Relaxed structures from a DFT study of these cases:
- tetrakis(dimethylamido)hafnium adsorbed on a full inhibitor layer of hexafluoroacetylacetone (enol) (bound by Hhfac → C5HO2F6* + ½ H2; 2.5 per nm²) on bare Ru(0001)
- the reaction Hf(NMe2)4 → C8H23HfN4* + H* (by C-H scission; Hf(NMe2)4 = tetrakis(dimethylamido)hafnium) at a full inhibitor layer of hexafluoroacetylacetone (enol) (bound by Hhfac → C5HO2F6* + ½ H2; 2.5 per nm²) on bare Ru(0001)
- the reaction Hf(NMe2)4 → Hf(NMe2)3* + NMe2* (Hf(NMe2)4 = tetrakis(dimethylamido)hafnium) at a full inhibitor layer of hexafluoroacetylacetone (enol) (bound by Hhfac → C5HO2F6* + ½ H2; 2.5 per nm²) on bare Ru(0001)
- the reaction [C5HF6O2]* + Hf(NMe2)4 → NMe2* + [C5HF6O2]Hf(NMe2)3* (Hf(NMe2)4 = tetrakis(dimethylamido)hafnium) at a full inhibitor layer of hexafluoroacetylacetone (enol) (bound by Hhfac → C5HO2F6* + ½ H2; 2.5 per nm²) on bare Ru(0001)
- tetrakis(dimethylamido)hafnium adsorbed on a full inhibitor layer of hexafluoroacetylacetone (enol) (bound by Hhfac → C5HO2F6* + ½ H2; 2.5 per nm²), less one molecule per cell, on bare Ru(0001)
- the reaction Hf(NMe2)4 → C8H23HfN4* + H* (by C-H scission; Hf(NMe2)4 = tetrakis(dimethylamido)hafnium) at a full inhibitor layer of hexafluoroacetylacetone (enol) (bound by Hhfac → C5HO2F6* + ½ H2; 2.5 per nm²), less one molecule per cell, on bare Ru(0001)

They can include metastable forms and reference structures, such as a clean host or a free molecule. Learned potentials proposed many of the starting structures, and made any amorphous part.

A slab (C20F24H4O8Ru100), relaxed in r2SCAN+rVV10 with the first 50 atoms held:
156
Lattice="13.485 0 0 -6.7425 11.6784 0 0 0 25" pbc="T T F"
Ru 0 1.557 6
Ru 2.697 1.557 6
Ru 5.394 1.557 6
Ru 8.091 1.557 6
Ru 10.788 1.557 6
Ru -1.349 3.893 6
Ru 1.348 3.893 6
Ru 4.045 3.893 6
Ru 6.742 3.893 6
Ru 9.439 3.893 6
Ru -2.697 6.229 6
Ru 0 6.229 6
Ru 2.697 6.229 6
Ru 5.394 6.229 6
Ru 8.091 6.229 6
Ru -4.046 8.564 6
Ru -1.349 8.564 6
Ru 1.348 8.564 6
Ru 4.045 8.564 6
Ru 6.742 8.564 6
Ru -5.394 10.9 6
Ru -2.697 10.9 6
Ru 0 10.9 6
Ru 2.697 10.9 6
Ru 5.394 10.9 6
Ru 1.348 0.779 8.126
Ru 4.045 0.779 8.126
Ru 6.742 0.779 8.126
Ru 9.439 0.779 8.126
Ru 12.136 0.779 8.126
Ru 0 3.114 8.126
Ru 2.697 3.114 8.126
Ru 5.394 3.114 8.126
Ru 8.091 3.114 8.126
Ru 10.788 3.114 8.126
Ru -1.349 5.45 8.126
Ru 1.348 5.45 8.126
Ru 4.045 5.45 8.126
Ru 6.742 5.45 8.126
Ru 9.439 5.45 8.126
Ru -2.697 7.786 8.126
Ru 0 7.786 8.126
Ru 2.697 7.786 8.126
Ru 5.394 7.786 8.126
Ru 8.091 7.786 8.126
Ru -4.046 10.121 8.126
Ru -1.349 10.121 8.126
Ru 1.348 10.121 8.126
Ru 4.045 10.121 8.126
Ru 6.742 10.121 8.126
Ru 8.089 1.554 10.224
Ru 1.355 3.865 10.229
Ru 6.736 3.876 10.231
Ru -0.017 6.245 10.224
Ru 2.713 6.237 10.221
Ru 5.4 6.22 10.223
Ru 8.102 6.234 10.238
Ru 1.334 8.561 10.248
Ru 4.048 8.586 10.244
Ru 6.758 8.565 10.242
Ru -5.391 10.89 10.247
Ru 5.385 1.54 10.271
Ru 10.8 1.548 10.264
Ru -0.007 1.553 10.264
Ru 2.718 1.559 10.26
Ru -1.353 3.882 10.255
Ru 4.035 3.896 10.268
Ru 9.437 3.899 10.264
Ru -2.705 6.238 10.257
Ru -4.045 8.57 10.262
Ru -1.334 8.565 10.28
Ru -2.7 10.9 10.267
Ru -0.025 10.9 10.269
Ru 2.692 10.907 10.262
Ru 5.397 10.92 10.258
Ru 1.369 5.433 12.218
Ru 1.365 0.778 12.293
Ru 4.058 0.764 12.305
Ru 6.751 0.798 12.307
Ru 9.422 0.783 12.28
Ru 2.725 3.131 12.312
Ru 5.36 3.107 12.293
Ru 8.066 3.09 12.278
Ru 10.775 3.098 12.333
Ru -0.031 3.177 12.328
Ru -1.32 5.409 12.279
Ru 6.747 5.421 12.26
Ru 4.074 5.496 12.332
Ru 9.427 5.456 12.312
Ru -2.678 7.803 12.302
Ru 2.68 7.799 12.27
Ru 5.375 7.765 12.254
Ru -4.046 10.121 12.304
Ru -1.376 10.135 12.305
Ru 1.318 10.131 12.287
Ru 6.716 10.101 12.329
Ru 4.053 10.155 12.312
Ru 12.213 0.767 12.39
Ru 8.091 7.738 12.438
Ru 0.015 7.773 12.458
O 8.054 1.555 13.996
O -0.383 4.55 13.99
O 4.973 6.625 13.975
O 1.063 0.768 14.239
C 0.721 5.383 14.22
C 6.234 6.045 14.219
O 2.435 7.828 14.243
C 13.243 0.371 14.309
O 9.253 5.696 14.314
O 10.489 3.253 14.384
O 4.111 10.036 14.383
C 0.262 6.776 14.477
C 8.664 6.876 14.481
C 7.265 7.102 14.451
C 1.129 7.896 14.459
C 6.452 10.502 14.462
F 1.299 10.25 14.668
F 2.079 3.512 14.827
F -2.678 7.826 14.758
F 5.308 3.955 14.94
H -0.675 6.874 15.017
H 6.922 7.996 14.961
C 5.209 9.989 14.973
H 7.301 10.209 15.073
F 5.974 0.555 15.242
C 8.057 1.704 15.293
C 1.631 4.741 15.257
C 6.062 5.03 15.334
C -3.948 7.814 15.293
F -4.354 9.092 15.32
C 0.788 9.114 15.29
C 12.663 1.061 15.541
F -0.623 2.376 15.511
C 10.017 3.213 15.53
F 2.708 5.471 15.529
F -0.515 9.328 15.466
F 11.337 0.836 15.673
F 7.233 4.55 15.757
C 8.953 2.421 16.025
C 6.892 1.075 16.069
F -1.984 4.999 16.124
F 0.987 4.511 16.409
F 5.434 5.551 16.394
F 4.459 8.213 16.361
C 5.105 9.374 16.393
F 1.374 9.064 16.48
C 10.65 4.111 16.618
F -3.813 7.409 16.55
F -0.242 0.594 16.666
F 6.282 1.984 16.839
F 7.328 0.097 16.877
F 6.318 9.165 16.932
H 8.765 2.483 17.089
F 4.432 10.207 17.193
F 9.687 4.771 17.284
F 11.297 3.351 17.519

A slab (C28F24H28HfN4O8Ru100), relaxed in r2SCAN+rVV10 with the first 50 atoms held:
193
Lattice="13.485 0 0 -6.7425 11.6784 0 0 0 30" pbc="T T F"
Ru 0 1.557 6
Ru 2.697 1.557 6
Ru 5.394 1.557 6
Ru 8.091 1.557 6
Ru 10.788 1.557 6
Ru -1.349 3.893 6
Ru 1.348 3.893 6
Ru 4.045 3.893 6
Ru 6.742 3.893 6
Ru 9.439 3.893 6
Ru -2.697 6.229 6
Ru 0 6.229 6
Ru 2.697 6.229 6
Ru 5.394 6.229 6
Ru 8.091 6.229 6
Ru -4.046 8.564 6
Ru -1.349 8.564 6
Ru 1.348 8.564 6
Ru 4.045 8.564 6
Ru 6.742 8.564 6
Ru -5.394 10.9 6
Ru -2.697 10.9 6
Ru 0 10.9 6
Ru 2.697 10.9 6
Ru 5.394 10.9 6
Ru 1.348 0.779 8.126
Ru 4.045 0.779 8.126
Ru 6.742 0.779 8.126
Ru 9.439 0.779 8.126
Ru 12.136 0.779 8.126
Ru 0 3.114 8.126
Ru 2.697 3.114 8.126
Ru 5.394 3.114 8.126
Ru 8.091 3.114 8.126
Ru 10.788 3.114 8.126
Ru -1.349 5.45 8.126
Ru 1.348 5.45 8.126
Ru 4.045 5.45 8.126
Ru 6.742 5.45 8.126
Ru 9.439 5.45 8.126
Ru -2.697 7.786 8.126
Ru 0 7.786 8.126
Ru 2.697 7.786 8.126
Ru 5.394 7.786 8.126
Ru 8.091 7.786 8.126
Ru -4.046 10.121 8.126
Ru -1.349 10.121 8.126
Ru 1.348 10.121 8.126
Ru 4.045 10.121 8.126
Ru 6.742 10.121 8.126
Ru 5.38 1.556 10.236
Ru 8.103 1.556 10.244
Ru 1.353 3.873 10.235
Ru 6.735 3.878 10.227
Ru -0.02 6.249 10.233
Ru 2.711 6.24 10.22
Ru 5.401 6.224 10.227
Ru 8.099 6.24 10.242
Ru 1.328 8.564 10.244
Ru 4.051 8.587 10.248
Ru 6.755 8.563 10.246
Ru -5.395 10.893 10.248
Ru -2.688 10.903 10.242
Ru -0.012 1.557 10.257
Ru 2.708 1.57 10.252
Ru 10.797 1.553 10.263
Ru -1.355 3.881 10.26
Ru 4.037 3.896 10.26
Ru 9.446 3.898 10.262
Ru -2.704 6.24 10.26
Ru -4.043 8.559 10.262
Ru -1.335 8.558 10.294
Ru -0.007 10.881 10.251
Ru 2.688 10.905 10.261
Ru 5.393 10.921 10.261
Ru 6.768 0.792 12.246
Ru 1.368 5.439 12.224
Ru 4.087 0.749 12.319
Ru 1.353 0.792 12.273
Ru 9.441 0.758 12.285
Ru 2.728 3.142 12.307
Ru 5.373 3.11 12.279
Ru 8.069 3.107 12.261
Ru -0.025 3.174 12.327
Ru -1.327 5.412 12.298
Ru 6.735 5.412 12.269
Ru 4.071 5.492 12.327
Ru 9.428 5.458 12.303
Ru -2.687 7.781 12.304
Ru 2.671 7.807 12.271
Ru 5.371 7.765 12.267
Ru -4.067 10.096 12.278
Ru 1.319 10.144 12.286
Ru 6.714 10.106 12.331
Ru 4.045 10.158 12.319
Ru 12.218 0.775 12.401
Ru 10.755 3.098 12.362
Ru -1.376 10.189 12.362
Ru 8.107 7.737 12.5
Ru 0.009 7.797 12.522
O -0.351 4.492 13.994
O 4.93 6.575 13.973
N -2.006 11.396 14.048
O 1.095 0.77 14.231
C 0.738 5.334 14.227
C 6.191 5.997 14.237
C -0.218 0.386 14.327
H 6.57 0.786 14.333
O 9.192 5.629 14.293
O 2.406 7.858 14.252
H -3.781 10.24 14.338
O 10.695 3.337 14.415
C 7.213 7.061 14.433
O 4.117 10.064 14.403
C 0.255 6.721 14.471
C 8.615 6.813 14.506
C 1.087 7.877 14.48
C 6.467 10.506 14.471
F 7.921 2.825 14.582
F 2.176 3.501 14.791
C 5.662 0.466 14.879
F 9.097 1.032 14.915
C -3.076 10.902 14.878
H -0.688 6.773 15.006
H 6.87 7.941 14.967
C 5.22 10.011 14.985
F 5.437 3.877 15.106
H 7.313 10.197 15.082
C 1.683 4.714 15.243
F -2.818 7.803 15.219
F 1.247 10.155 15.17
H 3.073 0.022 15.328
H 5.199 1.356 15.319
C 8.846 2.261 15.426
C 6.034 5.064 15.433
C 10.077 3.149 15.506
F 2.735 5.483 15.5
C 0.846 8.932 15.53
C 12.775 1.045 15.614
F -0.509 2.356 15.629
C -4.105 7.559 15.572
H -2.676 10.226 15.666
H -0.685 11.514 15.693
F 11.472 0.805 15.856
F -4.645 8.747 15.918
F -0.524 9.091 15.902
F 7.205 4.772 16.016
F 4.534 8.19 16.349
F 1.1 4.43 16.415
O -1.53 5.361 16.412
F 5.265 5.604 16.39
C 5.104 9.391 16.4
F 8.2 2.072 16.576
F -0.037 0.537 16.689
F 9.416 6.823 16.694
F 1.463 8.623 16.667
C 10.413 3.576 16.768
F 6.297 9.26 17.003
H 2.711 1.245 17.085
C -2.011 4.473 17.091
F 4.337 10.169 17.186
H 7.354 0.123 17.404
H -4.237 11.217 17.493
H 9.886 3.127 17.598
H 4.807 2.393 17.664
C 2.945 0.481 17.837
Hf -1.519 10.241 17.816
H 2.014 10.844 17.861
N 4.385 0.361 18.05
C 1.09 11.286 18.247
H -1.02 7.669 18.326
C 4.954 1.637 18.448
H -2.567 6.851 18.426
C -1.439 4.251 18.521
H 6.022 1.549 18.64
F -0.932 3.012 18.652
N -2.686 8.936 18.724
H 2.433 0.763 18.765
F -0.47 5.12 18.816
N 0.201 10.278 18.8
C -1.982 7.662 18.859
H -4.633 8.163 18.905
H 8.092 0.379 18.984
H -4.471 9.887 19.284
H 4.474 2.013 19.359
C -3.985 8.917 19.365
F -2.404 4.383 19.465
H 1.692 8.963 19.485
H -1.776 7.427 19.91
C 0.821 9.514 19.86
H 0.116 8.799 20.282
H -3.883 8.67 20.429
H 1.164 10.174 20.666

A slab (C28F24H28HfN4O8Ru100), relaxed in r2SCAN+rVV10 with the first 50 atoms held:
193
Lattice="13.485 0 0 -6.7425 11.6784 0 0 0 30" pbc="T T F"
Ru 0 1.557 6
Ru 2.697 1.557 6
Ru 5.394 1.557 6
Ru 8.091 1.557 6
Ru 10.788 1.557 6
Ru -1.349 3.893 6
Ru 1.348 3.893 6
Ru 4.045 3.893 6
Ru 6.742 3.893 6
Ru 9.439 3.893 6
Ru -2.697 6.229 6
Ru 0 6.229 6
Ru 2.697 6.229 6
Ru 5.394 6.229 6
Ru 8.091 6.229 6
Ru -4.046 8.564 6
Ru -1.349 8.564 6
Ru 1.348 8.564 6
Ru 4.045 8.564 6
Ru 6.742 8.564 6
Ru -5.394 10.9 6
Ru -2.697 10.9 6
Ru 0 10.9 6
Ru 2.697 10.9 6
Ru 5.394 10.9 6
Ru 1.348 0.779 8.126
Ru 4.045 0.779 8.126
Ru 6.742 0.779 8.126
Ru 9.439 0.779 8.126
Ru 12.136 0.779 8.126
Ru 0 3.114 8.126
Ru 2.697 3.114 8.126
Ru 5.394 3.114 8.126
Ru 8.091 3.114 8.126
Ru 10.788 3.114 8.126
Ru -1.349 5.45 8.126
Ru 1.348 5.45 8.126
Ru 4.045 5.45 8.126
Ru 6.742 5.45 8.126
Ru 9.439 5.45 8.126
Ru -2.697 7.786 8.126
Ru 0 7.786 8.126
Ru 2.697 7.786 8.126
Ru 5.394 7.786 8.126
Ru 8.091 7.786 8.126
Ru -4.046 10.121 8.126
Ru -1.349 10.121 8.126
Ru 1.348 10.121 8.126
Ru 4.045 10.121 8.126
Ru 6.742 10.121 8.126
Ru 5.381 1.553 10.24
Ru 8.101 1.556 10.245
Ru 1.354 3.871 10.232
Ru 6.736 3.877 10.227
Ru -0.019 6.248 10.23
Ru 2.714 6.238 10.216
Ru 5.402 6.223 10.227
Ru 8.099 6.237 10.241
Ru 1.329 8.567 10.248
Ru 4.053 8.587 10.246
Ru 6.755 8.563 10.247
Ru -5.395 10.893 10.245
Ru -0.011 1.555 10.255
Ru 2.71 1.569 10.256
Ru 10.798 1.552 10.264
Ru -1.356 3.881 10.255
Ru 4.037 3.895 10.26
Ru 9.445 3.897 10.264
Ru -2.706 6.24 10.257
Ru -4.044 8.561 10.258
Ru -1.335 8.562 10.301
Ru -2.692 10.903 10.252
Ru -0.015 10.883 10.256
Ru 2.687 10.905 10.263
Ru 5.393 10.92 10.259
Ru 6.764 0.795 12.249
Ru 1.373 5.436 12.216
Ru 1.357 0.788 12.273
Ru 4.086 0.752 12.337
Ru 9.443 0.768 12.283
Ru 2.73 3.141 12.306
Ru 5.374 3.107 12.281
Ru 8.064 3.109 12.266
Ru -0.024 3.174 12.321
Ru -1.328 5.412 12.289
Ru 6.739 5.409 12.27
Ru 4.073 5.489 12.327
Ru 9.429 5.457 12.307
Ru -2.692 7.788 12.305
Ru 2.681 7.801 12.263
Ru 5.374 7.764 12.267
Ru -4.079 10.083 12.275
Ru 1.317 10.145 12.295
Ru 6.714 10.107 12.338
Ru 4.045 10.159 12.312
Ru 12.226 0.779 12.399
Ru 10.761 3.097 12.359
Ru -1.41 10.187 12.376
Ru 8.106 7.741 12.497
Ru 0.02 7.781 12.476
O -0.354 4.506 13.973
O 4.936 6.567 13.974
N -1.999 11.452 14.109
O 1.106 0.763 14.237
C 0.735 5.345 14.214
C 6.199 5.994 14.237
O 2.453 7.812 14.242
C -0.218 0.401 14.332
H 6.678 0.671 14.337
O 9.211 5.647 14.301
O 10.721 3.321 14.417
C 7.217 7.063 14.435
O 4.095 10.092 14.392
C 0.277 6.735 14.457
C 8.622 6.826 14.502
C 1.141 7.859 14.46
H -3.859 10.496 14.527
C 6.447 10.522 14.476
F 7.922 2.697 14.652
F 9.251 0.983 14.777
F 2.108 3.483 14.788
C 5.746 0.472 14.901
F 1.255 10.191 14.879
H -0.664 6.818 14.992
H 6.866 7.943 14.963
C 5.193 10.035 14.983
C -3.031 11.022 15.017
F 5.424 3.881 15.105
H 7.281 10.205 15.098
C 1.655 4.713 15.234
F -2.815 7.858 15.152
H 5.375 1.433 15.28
C 8.928 2.143 15.405
C 6.048 5.058 15.427
C 0.821 8.997 15.389
H 3.204 0.212 15.506
C 10.084 3.129 15.494
F 2.735 5.443 15.498
C -4.092 7.618 15.527
C 12.801 1.07 15.623
F -0.506 2.383 15.627
F -0.486 9.142 15.672
H -2.613 10.273 15.737
H -0.654 11.516 15.734
F -4.642 8.818 15.823
F 11.514 0.813 15.922
F 7.22 4.741 15.992
O -1.612 5.408 16.259
F 4.559 8.189 16.335
F 1.051 4.46 16.405
F 5.297 5.604 16.401
C 5.063 9.418 16.396
F 8.368 1.797 16.562
F 1.461 8.847 16.559
F 0.038 0.584 16.682
C 10.273 3.702 16.731
F 9.444 6.945 16.69
H 3.358 3.225 16.849
H 2.357 1.779 17.013
C -2.327 4.78 17.017
F 6.252 9.343 17.028
F 4.246 10.159 17.157
H 9.659 3.342 17.542
C 3.037 2.454 17.555
H 6.698 0.629 17.727
Hf -2.639 11.488 17.714
H 0.923 10.829 17.772
H 5.527 3.384 18.024
N 4.198 1.75 18.093
H 2.448 2.932 18.346
H -3.427 8.864 18.266
C 0.167 11.407 18.312
H 8.305 8.889 18.417
C -2.298 5.192 18.516
N -1.047 10.629 18.538
N -4.262 10.784 18.603
C 5.118 2.663 18.742
F -1.756 6.404 18.68
H -0.088 8.774 18.804
C -4.26 9.339 18.8
H -6.328 11.026 18.909
H 1.374 0.819 19.105
F 9.959 5.224 19.077
H 5.942 2.123 19.206
F -1.561 4.318 19.235
H 7.348 0.06 19.262
C -0.773 9.446 19.333
C -5.377 11.423 19.277
H 4.603 3.234 19.523
H -1.686 8.897 19.55
H -4.161 9.083 19.862
H -0.305 9.724 20.285
H -5.326 11.242 20.358

A slab (C20F24H4O8Ru100), relaxed in r2SCAN+rVV10 with the first 50 atoms held:
156
Lattice="13.485 0 0 -6.7425 11.6784 0 0 0 25" pbc="T T F"
Ru 0 1.557 6
Ru 2.697 1.557 6
Ru 5.394 1.557 6
Ru 8.091 1.557 6
Ru 10.788 1.557 6
Ru -1.349 3.893 6
Ru 1.348 3.893 6
Ru 4.045 3.893 6
Ru 6.742 3.893 6
Ru 9.439 3.893 6
Ru -2.697 6.229 6
Ru 0 6.229 6
Ru 2.697 6.229 6
Ru 5.394 6.229 6
Ru 8.091 6.229 6
Ru -4.046 8.564 6
Ru -1.349 8.564 6
Ru 1.348 8.564 6
Ru 4.045 8.564 6
Ru 6.742 8.564 6
Ru -5.394 10.9 6
Ru -2.697 10.9 6
Ru 0 10.9 6
Ru 2.697 10.9 6
Ru 5.394 10.9 6
Ru 1.348 0.779 8.126
Ru 4.045 0.779 8.126
Ru 6.742 0.779 8.126
Ru 9.439 0.779 8.126
Ru 12.136 0.779 8.126
Ru 0 3.114 8.126
Ru 2.697 3.114 8.126
Ru 5.394 3.114 8.126
Ru 8.091 3.114 8.126
Ru 10.788 3.114 8.126
Ru -1.349 5.45 8.126
Ru 1.348 5.45 8.126
Ru 4.045 5.45 8.126
Ru 6.742 5.45 8.126
Ru 9.439 5.45 8.126
Ru -2.697 7.786 8.126
Ru 0 7.786 8.126
Ru 2.697 7.786 8.126
Ru 5.394 7.786 8.126
Ru 8.091 7.786 8.126
Ru -4.046 10.121 8.126
Ru -1.349 10.121 8.126
Ru 1.348 10.121 8.126
Ru 4.045 10.121 8.126
Ru 6.742 10.121 8.126
Ru 8.089 1.552 10.242
Ru 1.355 3.869 10.229
Ru 6.734 3.875 10.229
Ru -0.019 6.244 10.226
Ru 2.714 6.238 10.223
Ru 5.4 6.221 10.228
Ru 8.1 6.232 10.237
Ru 4.049 8.587 10.246
Ru 6.756 8.568 10.243
Ru -5.39 10.89 10.245
Ru 5.389 1.545 10.262
Ru -0.008 1.554 10.258
Ru 2.719 1.564 10.253
Ru 10.798 1.556 10.261
Ru -1.358 3.88 10.256
Ru 4.039 3.898 10.27
Ru 9.442 3.894 10.262
Ru -2.705 6.236 10.257
Ru -4.044 8.571 10.263
Ru -1.336 8.562 10.276
Ru 1.332 8.567 10.251
Ru -2.7 10.901 10.265
Ru -0.018 10.901 10.263
Ru 2.688 10.903 10.264
Ru 5.395 10.922 10.257
Ru 1.375 5.442 12.214
Ru 1.369 0.783 12.28
Ru 4.071 0.765 12.302
Ru 6.712 0.781 12.281
Ru 9.438 0.773 12.283
Ru 2.724 3.138 12.313
Ru 5.381 3.091 12.298
Ru 8.055 3.101 12.273
Ru -0.024 3.171 12.323
Ru -1.324 5.409 12.287
Ru 6.745 5.42 12.265
Ru 4.077 5.499 12.338
Ru 9.428 5.458 12.306
Ru -2.679 7.804 12.305
Ru 2.679 7.806 12.273
Ru 5.375 7.772 12.262
Ru -4.044 10.123 12.303
Ru -1.373 10.142 12.304
Ru 6.716 10.115 12.333
Ru 1.307 10.155 12.297
Ru 4.056 10.156 12.31
Ru 12.222 0.785 12.392
Ru 10.751 3.096 12.357
Ru 8.088 7.742 12.425
Ru 0.019 7.777 12.445
O -0.321 4.543 13.965
O 4.982 6.61 13.973
O 1.095 0.793 14.22
C 0.759 5.386 14.224
C 6.248 6.045 14.233
C -0.214 0.417 14.334
O 9.24 5.703 14.296
O 2.442 7.863 14.252
O 10.649 3.278 14.374
C 7.267 7.116 14.448
O 4.116 10.09 14.386
C 0.288 6.773 14.478
C 8.662 6.881 14.477
C 1.137 7.902 14.477
C 6.461 10.542 14.46
F 9.306 0.891 14.653
F 7.831 2.484 14.665
F 1.251 10.26 14.7
F 2.146 3.52 14.781
F -2.68 7.83 14.758
F 5.435 3.924 15.008
H -0.658 6.844 15.007
H 6.926 8.01 14.959
C 5.213 10.041 14.976
H 7.308 10.233 15.067
C 1.689 4.743 15.242
C -3.946 7.814 15.291
F -4.355 9.092 15.317
C 0.761 9.114 15.308
C 8.907 1.994 15.367
C 9.997 3.055 15.449
C 6.093 5.06 15.387
F 2.763 5.481 15.495
F -0.548 9.3 15.469
C 12.792 1.087 15.627
F -0.537 2.405 15.606
F 11.497 0.817 15.894
F 7.272 4.69 15.896
O -1.789 5.384 16.077
F 4.556 8.201 16.315
F 1.077 4.488 16.398
F 5.38 5.587 16.388
C 5.111 9.409 16.39
F 8.447 1.553 16.515
F -3.83 7.406 16.55
F 1.334 9.071 16.505
F 0.012 0.613 16.676
C 10.158 3.664 16.663
C -2.45 4.774 16.896
F 6.319 9.279 16.96
F 4.351 10.17 17.179
H 9.573 3.3 17.495
C -2.378 5.226 18.378
F -1.684 6.351 18.512
F 9.875 5.43 18.885
F -1.788 4.275 19.127

A slab (C23F18H27HfN4O6Ru100), relaxed in r2SCAN+rVV10 with the first 50 atoms held:
179
Lattice="13.485 0 0 -6.7425 11.6784 0 0 0 27.5" pbc="T T F"
Ru 0 1.557 6
Ru 2.697 1.557 6
Ru 5.394 1.557 6
Ru 8.091 1.557 6
Ru 10.788 1.557 6
Ru -1.349 3.893 6
Ru 1.348 3.893 6
Ru 4.045 3.893 6
Ru 6.742 3.893 6
Ru 9.439 3.893 6
Ru -2.697 6.229 6
Ru 0 6.229 6
Ru 2.697 6.229 6
Ru 5.394 6.229 6
Ru 8.091 6.229 6
Ru -4.046 8.564 6
Ru -1.349 8.564 6
Ru 1.348 8.564 6
Ru 4.045 8.564 6
Ru 6.742 8.564 6
Ru -5.394 10.9 6
Ru -2.697 10.9 6
Ru 0 10.9 6
Ru 2.697 10.9 6
Ru 5.394 10.9 6
Ru 1.348 0.779 8.126
Ru 4.045 0.779 8.126
Ru 6.742 0.779 8.126
Ru 9.439 0.779 8.126
Ru 12.136 0.779 8.126
Ru 0 3.114 8.126
Ru 2.697 3.114 8.126
Ru 5.394 3.114 8.126
Ru 8.091 3.114 8.126
Ru 10.788 3.114 8.126
Ru -1.349 5.45 8.126
Ru 1.348 5.45 8.126
Ru 4.045 5.45 8.126
Ru 6.742 5.45 8.126
Ru 9.439 5.45 8.126
Ru -2.697 7.786 8.126
Ru 0 7.786 8.126
Ru 2.697 7.786 8.126
Ru 5.394 7.786 8.126
Ru 8.091 7.786 8.126
Ru -4.046 10.121 8.126
Ru -1.349 10.121 8.126
Ru 1.348 10.121 8.126
Ru 4.045 10.121 8.126
Ru 6.742 10.121 8.126
Ru -0.015 1.556 10.247
Ru -1.342 3.893 10.243
Ru 1.357 3.867 10.234
Ru 6.735 3.862 10.224
Ru 9.435 3.892 10.243
Ru -0.014 6.244 10.227
Ru 2.713 6.238 10.227
Ru 5.4 6.229 10.228
Ru 8.094 6.236 10.234
Ru -4.053 8.553 10.25
Ru 1.339 8.563 10.244
Ru -5.396 10.894 10.242
Ru 5.38 1.544 10.273
Ru 2.712 1.568 10.261
Ru 8.089 1.552 10.254
Ru 10.78 1.554 10.26
Ru 4.047 3.902 10.265
Ru -2.696 6.238 10.251
Ru -1.34 8.562 10.266
Ru 4.056 8.581 10.254
Ru 6.758 8.583 10.285
Ru -2.703 10.908 10.251
Ru -0.008 10.905 10.263
Ru 2.69 10.899 10.263
Ru 5.397 10.909 10.261
Ru 1.362 5.436 12.235
Ru 1.378 0.818 12.309
Ru 6.735 0.795 12.302
Ru 9.408 0.791 12.31
Ru 12.142 0.786 12.312
Ru 2.722 3.147 12.309
Ru 5.378 3.079 12.296
Ru 8.054 3.111 12.274
Ru 10.769 3.113 12.292
Ru -0.005 3.174 12.336
Ru -1.32 5.402 12.286
Ru 6.749 5.4 12.258
Ru 9.435 5.43 12.282
Ru 4.091 5.5 12.342
Ru -2.681 7.792 12.29
Ru 2.672 7.801 12.283
Ru 5.371 7.777 12.289
Ru -4.012 10.142 12.279
Ru -1.332 10.123 12.282
Ru 4.04 10.124 12.294
Ru 1.32 10.152 12.292
Ru 4.012 0.707 12.385
Ru 8.101 7.715 12.447
Ru 0 7.797 12.469
Ru 6.722 10.135 12.454
O -0.415 4.551 14.034
O 5.028 6.611 14.011
O -3.682 11.204 14.052
H 9.206 1.182 14.223
H 10.566 3.377 14.2
C 0.674 5.428 14.23
C 6.285 6.004 14.219
C 1.784 0.09 14.293
O 12.327 0.543 14.295
O 9.308 5.559 14.289
O 2.363 7.913 14.253
C -5.999 10.706 14.421
C 8.738 6.725 14.532
C 0.188 6.815 14.453
C 7.358 7.017 14.463
C 1.043 7.952 14.45
C 6.099 11 14.467
F -2.723 7.967 14.746
F 3.944 10.079 14.771
F 1.21 10.28 14.838
H 6.873 1.218 14.868
F 2.266 3.78 14.876
H 7.798 9.816 14.949
H -0.749 6.906 14.997
H 7.049 7.896 15.006
H 5.244 1.845 15.108
F 5.087 4.176 15.164
H 10.514 0.662 15.323
C 9.551 1.156 15.345
C 10.724 3.18 15.344
C 1.577 4.871 15.313
C 6.13 5.002 15.341
C 0.685 9.116 15.345
H 11.667 2.628 15.392
C -3.84 7.548 15.429
C 5.177 10.202 15.365
F 7.243 4.221 15.465
F -0.624 9.326 15.51
H 5.623 0.199 15.619
C 1.886 0.879 15.59
C 6.022 1.222 15.568
F 3.019 1.589 15.663
H 10.813 4.188 15.742
F 5.571 8.975 15.69
H 8.797 0.533 15.835
F 0.849 1.695 15.802
N 9.614 2.474 15.84
F 2.482 5.743 15.753
F -4.384 8.634 15.975
F 0.864 4.461 16.382
F -3.373 6.789 16.432
F 5.949 5.601 16.533
F 4.967 10.858 16.52
F 1.229 8.969 16.56
F 1.923 0.022 16.651
N 6.432 1.71 16.863
Hf 8.184 2.555 17.385
H 4.538 2.23 17.675
H 5.034 0.549 17.941
C 5.4 1.583 17.877
H 0.929 11.235 18.015
H 2.628 10.767 18.221
H 10.184 4.454 18.28
N 8.931 1.118 18.628
N 8.107 4.201 18.553
C 1.82 11.397 18.622
H 9.308 5.935 18.661
H 5.802 1.847 18.863
C 9.356 4.86 18.876
H 6.055 4.282 18.989
H 6.877 5.84 19.052
H 10.941 0.76 19.169
C 6.989 4.771 19.273
C 10.072 1.355 19.486
H 10.367 2.407 19.474
H 1.607 11.037 19.64
H 9.623 4.743 19.937
H 7.114 4.667 20.36
H 9.855 1.086 20.531
